Relaxed structures from a DFT study of acetylacetone (enol) adsorbed on Co(0001), with a full layer of H in fcc hollows

They can include metastable forms and reference structures, such as a clean host or a free molecule. Learned potentials proposed many of the starting structures, and made any amorphous part.

A slab (C5Co64H24O2, net moment 115.7 μB), relaxed in r2SCAN+rVV10 with the first 32 atoms held:
95
Lattice="9.8533 0 0 -4.9267 8.5332 0 0 0 28" pbc="T T F"
Co 0 1.422 5
Co 2.463 1.422 5
Co 4.927 1.422 5
Co 7.39 1.422 5
Co -1.232 3.555 5
Co 1.232 3.555 5
Co 3.695 3.555 5
Co 6.158 3.555 5
Co -2.463 5.689 5
Co 0 5.689 5
Co 2.463 5.689 5
Co 4.927 5.689 5
Co -3.695 7.822 5
Co -1.232 7.822 5
Co 1.232 7.822 5
Co 3.695 7.822 5
Co 1.232 0.711 7.001
Co 3.695 0.711 7.001
Co 6.158 0.711 7.001
Co 8.622 0.711 7.001
Co 0 2.844 7.001
Co 2.463 2.844 7.001
Co 4.927 2.844 7.001
Co 7.39 2.844 7.001
Co -1.232 4.978 7.001
Co 1.232 4.978 7.001
Co 3.695 4.978 7.001
Co 6.158 4.978 7.001
Co -2.463 7.111 7.001
Co 0 7.111 7.001
Co 2.463 7.111 7.001
Co 4.927 7.111 7.001
Co -0.024 1.437 9.053
Co 2.438 1.436 9.053
Co 4.902 1.437 9.051
Co 7.366 1.438 9.051
Co -1.257 3.571 9.053
Co 1.207 3.571 9.053
Co 3.671 3.57 9.053
Co 6.134 3.572 9.054
Co -2.489 5.703 9.055
Co -0.025 5.702 9.054
Co 2.439 5.702 9.054
Co 4.903 5.703 9.056
Co -3.72 7.836 9.055
Co -1.256 7.835 9.053
Co 1.207 7.836 9.053
Co 3.671 7.835 9.053
Co 1.207 0.724 11.039
Co 3.671 0.723 11.026
Co 6.135 0.729 11.032
Co 8.599 0.724 11.027
Co -0.024 2.863 11.03
Co 2.44 2.862 11.029
Co 4.907 2.859 11.034
Co 7.362 2.859 11.035
Co -1.255 4.993 11.037
Co 1.207 4.994 11.039
Co 3.672 4.993 11.037
Co 6.134 4.993 11.04
Co -2.487 7.124 11.039
Co -0.022 7.122 11.037
Co 2.439 7.121 11.037
Co 4.902 7.123 11.041
H 7.365 0.011 11.95
H 1.208 2.149 11.942
H 3.68 2.142 11.941
H 8.598 2.146 11.945
H 2.451 0.01 11.956
H 4.91 0.013 11.95
H 9.824 0.009 11.959
H 6.139 2.143 11.97
H -0.019 4.283 11.96
H 2.442 4.286 11.956
H 4.901 4.274 11.965
H 7.372 4.276 11.964
H -1.252 6.415 11.966
H 1.211 6.412 11.97
H 3.675 6.414 11.968
H 6.138 6.417 11.971
H 7.978 1.074 14.099
H 4.631 1.589 14.345
H -1.07 8.508 14.381
O 2.472 2.889 14.521
H 0.978 3.104 14.525
O 0.003 2.778 14.595
C 0.104 1.475 14.741
C 2.523 1.645 14.678
C 1.334 0.859 14.768
C 3.86 0.977 14.812
C 8.664 0.762 14.89
H 3.867 8.215 14.856
H -3.532 8.319 14.882
H 8.204 1.041 15.842
H 4.095 0.88 15.877

A slab (C5Co64H24O2, net moment 115.7 μB), relaxed in r2SCAN+rVV10 with the first 32 atoms held:
95
Lattice="9.8533 0 0 -4.9267 8.5332 0 0 0 28" pbc="T T F"
Co 0 1.422 5
Co 2.463 1.422 5
Co 4.927 1.422 5
Co 7.39 1.422 5
Co -1.232 3.555 5
Co 1.232 3.555 5
Co 3.695 3.555 5
Co 6.158 3.555 5
Co -2.463 5.689 5
Co 0 5.689 5
Co 2.463 5.689 5
Co 4.927 5.689 5
Co -3.695 7.822 5
Co -1.232 7.822 5
Co 1.232 7.822 5
Co 3.695 7.822 5
Co 1.232 0.711 7.001
Co 3.695 0.711 7.001
Co 6.158 0.711 7.001
Co 8.622 0.711 7.001
Co 0 2.844 7.001
Co 2.463 2.844 7.001
Co 4.927 2.844 7.001
Co 7.39 2.844 7.001
Co -1.232 4.978 7.001
Co 1.232 4.978 7.001
Co 3.695 4.978 7.001
Co 6.158 4.978 7.001
Co -2.463 7.111 7.001
Co 0 7.111 7.001
Co 2.463 7.111 7.001
Co 4.927 7.111 7.001
Co -0.026 1.436 9.053
Co 2.438 1.437 9.053
Co 4.901 1.438 9.056
Co 7.364 1.437 9.055
Co -1.258 3.57 9.053
Co 1.207 3.569 9.052
Co 3.67 3.569 9.054
Co 6.132 3.569 9.055
Co -2.49 5.704 9.054
Co -0.026 5.704 9.053
Co 2.438 5.703 9.051
Co 4.901 5.703 9.053
Co -3.719 7.836 9.053
Co -1.258 7.837 9.055
Co 1.205 7.838 9.053
Co 3.67 7.837 9.053
Co 1.21 0.725 11.032
Co 3.67 0.724 11.038
Co 6.131 0.726 11.039
Co 8.595 0.727 11.038
Co -0.025 2.858 11.027
Co 2.44 2.862 11.036
Co 4.902 2.859 11.039
Co 7.364 2.861 11.039
Co -1.26 4.995 11.036
Co 1.211 4.989 11.031
Co 3.668 4.988 11.035
Co 6.134 4.991 11.037
Co -2.486 7.125 11.039
Co -0.028 7.126 11.036
Co 2.437 7.126 11.026
Co 4.904 7.123 11.03
H 9.835 0.013 11.942
H 1.21 2.148 11.949
H -0.021 4.284 11.947
H 1.208 6.408 11.949
H 3.667 6.409 11.942
H 2.443 0.008 11.962
H 4.907 0.011 11.968
H 7.361 0.006 11.956
H 3.668 2.145 11.963
H 6.141 2.144 11.969
H 8.601 2.155 11.957
H 2.44 4.28 11.971
H 4.903 4.285 11.966
H 7.37 4.278 11.967
H -1.253 6.412 11.969
H 6.144 6.41 11.957
H 0.47 3.264 14.1
H 2.713 5.848 14.343
H 1.671 7.302 14.378
O 4.893 7.114 14.531
H -4.054 8.322 14.537
O 1.054 0.8 14.606
C -0.138 1.338 14.74
C 3.776 7.668 14.678
C 8.584 0.555 14.761
H -1.152 3.22 14.835
C 2.547 6.817 14.81
H 7.613 1.018 14.866
C -0.143 2.816 14.884
H 0.31 3.087 15.841
H 2.348 6.656 15.874

A slab (C5Co64H24O2, net moment 115.7 μB), relaxed in r2SCAN+rVV10 with the first 32 atoms held:
95
Lattice="9.8533 0 0 -4.9267 8.5332 0 0 0 28" pbc="T T F"
Co 0 1.422 5
Co 2.463 1.422 5
Co 4.927 1.422 5
Co 7.39 1.422 5
Co -1.232 3.555 5
Co 1.232 3.555 5
Co 3.695 3.555 5
Co 6.158 3.555 5
Co -2.463 5.689 5
Co 0 5.689 5
Co 2.463 5.689 5
Co 4.927 5.689 5
Co -3.695 7.822 5
Co -1.232 7.822 5
Co 1.232 7.822 5
Co 3.695 7.822 5
Co 1.232 0.711 7.001
Co 3.695 0.711 7.001
Co 6.158 0.711 7.001
Co 8.622 0.711 7.001
Co 0 2.844 7.001
Co 2.463 2.844 7.001
Co 4.927 2.844 7.001
Co 7.39 2.844 7.001
Co -1.232 4.978 7.001
Co 1.232 4.978 7.001
Co 3.695 4.978 7.001
Co 6.158 4.978 7.001
Co -2.463 7.111 7.001
Co 0 7.111 7.001
Co 2.463 7.111 7.001
Co 4.927 7.111 7.001
Co -0.025 1.436 9.053
Co 2.438 1.437 9.051
Co 4.902 1.437 9.051
Co 7.366 1.437 9.053
Co -1.257 3.571 9.053
Co 1.207 3.57 9.053
Co 3.67 3.571 9.054
Co 6.133 3.57 9.053
Co -2.489 5.702 9.054
Co -0.025 5.702 9.054
Co 2.439 5.703 9.056
Co 4.901 5.703 9.055
Co -3.72 7.835 9.053
Co -1.256 7.836 9.053
Co 1.207 7.835 9.053
Co 3.67 7.836 9.055
Co 1.208 0.723 11.026
Co 3.67 0.729 11.032
Co 6.135 0.724 11.027
Co 8.597 0.724 11.038
Co -0.024 2.862 11.03
Co 2.444 2.859 11.034
Co 4.898 2.859 11.035
Co 7.365 2.862 11.03
Co -1.257 4.994 11.038
Co 1.209 4.993 11.037
Co 3.67 4.992 11.04
Co 6.134 4.992 11.037
Co -2.486 7.123 11.037
Co -0.024 7.12 11.036
Co 2.438 7.123 11.041
Co 4.902 7.123 11.038
H 4.901 0.01 11.947
H 1.216 2.142 11.941
H 6.134 2.145 11.945
H 8.597 2.149 11.942
H 2.447 0.013 11.951
H 7.361 0.009 11.959
H 9.841 0.01 11.956
H 3.675 2.143 11.97
H -0.022 4.286 11.956
H 2.438 4.274 11.965
H 4.909 4.276 11.964
H 7.371 4.282 11.961
H -1.253 6.411 11.969
H 1.211 6.414 11.969
H 3.674 6.417 11.971
H 6.137 6.414 11.966
H 5.499 1.022 14.101
H 2.143 1.644 14.347
H 1.398 0.018 14.383
O -0.037 2.907 14.527
H -1.535 3.096 14.531
O 7.349 2.752 14.6
C 7.473 1.451 14.742
C 0.036 1.664 14.68
C 8.714 0.857 14.767
C 1.384 1.02 14.814
H 1.414 8.17 14.844
C 6.192 0.714 14.887
H 3.866 8.318 14.877
H 5.731 0.978 15.843
H 1.621 0.927 15.878

A slab (C5Co64H24O2, net moment 115.7 μB), relaxed in r2SCAN+rVV10 with the first 32 atoms held:
95
Lattice="9.8533 0 0 -4.9267 8.5332 0 0 0 28" pbc="T T F"
Co 0 1.422 5
Co 2.463 1.422 5
Co 4.927 1.422 5
Co 7.39 1.422 5
Co -1.232 3.555 5
Co 1.232 3.555 5
Co 3.695 3.555 5
Co 6.158 3.555 5
Co -2.463 5.689 5
Co 0 5.689 5
Co 2.463 5.689 5
Co 4.927 5.689 5
Co -3.695 7.822 5
Co -1.232 7.822 5
Co 1.232 7.822 5
Co 3.695 7.822 5
Co 1.232 0.711 7.001
Co 3.695 0.711 7.001
Co 6.158 0.711 7.001
Co 8.622 0.711 7.001
Co 0 2.844 7.001
Co 2.463 2.844 7.001
Co 4.927 2.844 7.001
Co 7.39 2.844 7.001
Co -1.232 4.978 7.001
Co 1.232 4.978 7.001
Co 3.695 4.978 7.001
Co 6.158 4.978 7.001
Co -2.463 7.111 7.001
Co 0 7.111 7.001
Co 2.463 7.111 7.001
Co 4.927 7.111 7.001
Co -0.024 1.436 9.054
Co 2.438 1.436 9.056
Co 4.9 1.437 9.053
Co 7.366 1.436 9.051
Co -1.256 3.57 9.051
Co 1.207 3.569 9.053
Co 3.669 3.57 9.054
Co 6.133 3.57 9.053
Co -2.489 5.705 9.053
Co -0.024 5.704 9.053
Co 2.439 5.703 9.053
Co 4.901 5.704 9.055
Co -3.72 7.838 9.055
Co -1.257 7.837 9.055
Co 1.207 7.836 9.053
Co 3.671 7.837 9.053
Co 1.208 0.726 11.039
Co 3.669 0.727 11.039
Co 6.133 0.725 11.027
Co 8.599 0.729 11.036
Co -0.027 2.855 11.036
Co 2.44 2.858 11.037
Co 4.899 2.861 11.036
Co 7.37 2.856 11.032
Co -1.257 4.993 11.026
Co 1.21 4.989 11.031
Co 3.672 4.991 11.039
Co 6.131 4.993 11.036
Co -2.49 7.126 11.039
Co -0.026 7.127 11.037
Co 2.443 7.124 11.031
Co 4.903 7.125 11.037
H 7.37 0.014 11.947
H 6.138 2.151 11.949
H -0.028 4.276 11.943
H 7.367 4.276 11.948
H 1.214 6.413 11.942
H 2.446 0.01 11.969
H 4.907 0.023 11.957
H 9.827 0.012 11.963
H 3.676 2.144 11.968
H 8.598 2.146 11.972
H 1.209 2.152 11.965
H 2.449 4.277 11.959
H 4.906 4.279 11.969
H -1.259 6.407 11.956
H 3.676 6.408 11.961
H 6.14 6.411 11.967
H 6.796 1.113 14.1
H -1.12 3.845 14.332
H -2.086 5.351 14.385
O 1.124 4.994 14.529
H 2.091 6.152 14.534
O 2.326 7.153 14.603
C 0.037 5.604 14.677
C 1.163 7.752 14.74
H 5.175 1.151 14.841
C -1.233 4.818 14.808
C -0.007 7.029 14.761
C 6.162 0.695 14.886
H -0.953 7.542 14.867
H 6.632 0.941 15.842
H -1.436 4.658 15.872

A slab (C5Co64H24O2, net moment 98.7 μB), relaxed in rev-vdW-DF2 with the first 32 atoms held:
95
Lattice="9.8918 0 0 -4.9459 8.5665 0 0 0 28.1092" pbc="T T F"
Co 0 1.428 5.019
Co 2.473 1.428 5.019
Co 4.946 1.428 5.019
Co 7.419 1.428 5.019
Co -1.237 3.569 5.019
Co 1.237 3.569 5.019
Co 3.709 3.569 5.019
Co 6.182 3.569 5.019
Co -2.473 5.711 5.019
Co 0 5.711 5.019
Co 2.473 5.711 5.019
Co 4.946 5.711 5.019
Co -3.709 7.853 5.019
Co -1.237 7.853 5.019
Co 1.237 7.853 5.019
Co 3.709 7.853 5.019
Co 1.237 0.714 7.028
Co 3.709 0.714 7.028
Co 6.182 0.714 7.028
Co 8.656 0.714 7.028
Co 0 2.855 7.028
Co 2.473 2.855 7.028
Co 4.946 2.855 7.028
Co 7.419 2.855 7.028
Co -1.237 4.997 7.028
Co 1.237 4.997 7.028
Co 3.709 4.997 7.028
Co 6.182 4.997 7.028
Co -2.473 7.139 7.028
Co 0 7.139 7.028
Co 2.473 7.139 7.028
Co 4.946 7.139 7.028
Co -0.001 1.428 9.048
Co 2.471 1.429 9.049
Co 4.943 1.429 9.047
Co 7.418 1.428 9.045
Co -1.238 3.57 9.045
Co 1.235 3.57 9.048
Co 3.707 3.571 9.048
Co 6.18 3.571 9.047
Co -2.476 5.713 9.046
Co -0.001 5.713 9.047
Co 2.472 5.712 9.049
Co 4.943 5.713 9.048
Co -3.712 7.854 9.049
Co -1.239 7.854 9.048
Co 1.235 7.853 9.048
Co 3.708 7.854 9.048
Co 1.234 0.716 11.034
Co 3.706 0.717 11.03
Co 6.18 0.716 11.023
Co 8.653 0.716 11.029
Co -0.003 2.856 11.028
Co 2.47 2.858 11.032
Co 4.941 2.859 11.028
Co 7.418 2.857 11.024
Co -1.239 4.999 11.021
Co 1.235 4.998 11.028
Co 3.706 4.999 11.032
Co 6.178 5 11.029
Co -2.477 7.141 11.029
Co -0.002 7.14 11.031
Co 2.471 7.139 11.029
Co 4.943 7.14 11.032
H 4.942 0.01 11.947
H 7.412 0.005 11.945
H 6.178 2.148 11.942
H -0.01 4.286 11.943
H 7.413 4.284 11.941
H -1.246 6.423 11.946
H 1.232 6.429 11.946
H 2.471 0.001 11.956
H 9.882 0.004 11.955
H 1.229 2.149 11.956
H 3.705 2.144 11.955
H 8.648 2.146 11.953
H 2.469 4.286 11.955
H 4.941 4.287 11.955
H 3.703 6.427 11.954
H 6.178 6.428 11.955
H 6.653 1.141 14.13
H -1.188 3.832 14.379
H -2.192 5.329 14.424
O 1.044 5.025 14.638
H 1.988 6.193 14.647
C -0.066 5.623 14.747
O 2.21 7.215 14.702
C -0.135 7.052 14.802
C 1.028 7.8 14.799
C 6.013 0.719 14.919
H 5.01 1.157 14.85
C -1.327 4.809 14.861
H -1.099 7.553 14.875
H 6.464 0.997 15.885
H -1.543 4.638 15.928

A slab (C5Co64H24O2, net moment 100.6 μB), relaxed in vdW-DF2 with the first 32 atoms held:
95
Lattice="10.2031 0 0 -5.1016 8.8362 0 0 0 28.994" pbc="T T F"
Co 0 1.472 5.178
Co 2.55 1.472 5.178
Co 5.102 1.472 5.178
Co 7.652 1.472 5.178
Co -1.276 3.681 5.178
Co 1.276 3.681 5.178
Co 3.826 3.681 5.178
Co 6.377 3.681 5.178
Co -2.55 5.891 5.178
Co 0 5.891 5.178
Co 2.55 5.891 5.178
Co 5.102 5.891 5.178
Co -3.826 8.1 5.178
Co -1.276 8.1 5.178
Co 1.276 8.1 5.178
Co 3.826 8.1 5.178
Co 1.276 0.736 7.25
Co 3.826 0.736 7.25
Co 6.377 0.736 7.25
Co 8.928 0.736 7.25
Co 0 2.945 7.25
Co 2.55 2.945 7.25
Co 5.102 2.945 7.25
Co 7.652 2.945 7.25
Co -1.276 5.155 7.25
Co 1.276 5.155 7.25
Co 3.826 5.155 7.25
Co 6.377 5.155 7.25
Co -2.55 7.363 7.25
Co 0 7.363 7.25
Co 2.55 7.363 7.25
Co 5.102 7.363 7.25
Co -0.002 1.474 9.333
Co 2.547 1.475 9.334
Co 5.097 1.476 9.332
Co 7.65 1.475 9.331
Co -1.278 3.683 9.33
Co 1.273 3.683 9.333
Co 3.823 3.684 9.334
Co 6.374 3.684 9.333
Co -2.555 5.894 9.331
Co -0.003 5.893 9.331
Co 2.549 5.893 9.333
Co 5.098 5.893 9.334
Co -3.83 8.103 9.334
Co -1.279 8.103 9.332
Co 1.273 8.102 9.331
Co 3.824 8.102 9.333
Co 1.27 0.741 11.384
Co 3.82 0.741 11.38
Co 6.372 0.741 11.371
Co 8.924 0.741 11.379
Co -0.005 2.948 11.379
Co 2.546 2.949 11.383
Co 5.096 2.95 11.38
Co 7.649 2.948 11.376
Co -1.281 5.157 11.368
Co 1.272 5.157 11.377
Co 3.821 5.158 11.383
Co 6.371 5.159 11.379
Co -2.557 7.368 11.379
Co -0.006 7.368 11.376
Co 2.547 7.367 11.377
Co 5.096 7.367 11.382
H 2.545 0.004 12.276
H 5.095 0.009 12.265
H 7.642 0.009 12.264
H 10.192 0.006 12.274
H 1.265 2.218 12.275
H 3.819 2.213 12.276
H 6.37 2.216 12.266
H 8.917 2.216 12.275
H -0.015 4.423 12.26
H 2.544 4.423 12.273
H 5.093 4.424 12.275
H 7.645 4.423 12.264
H -1.286 6.629 12.263
H 1.266 6.636 12.258
H 3.817 6.631 12.274
H 6.371 6.632 12.275
H 6.715 1.109 14.585
H -2.159 5.501 14.811
H -1.199 3.997 14.923
O 1.05 5.173 15.043
H 2.135 6.473 15.057
O 2.271 7.467 15.131
C -0.038 5.788 15.205
C -1.336 5 15.325
C -0.092 7.231 15.307
C 1.045 8.005 15.279
C 6.159 0.664 15.414
H 5.148 1.069 15.428
H -1.051 7.718 15.422
H 6.673 0.946 16.337
H -1.607 4.919 16.383
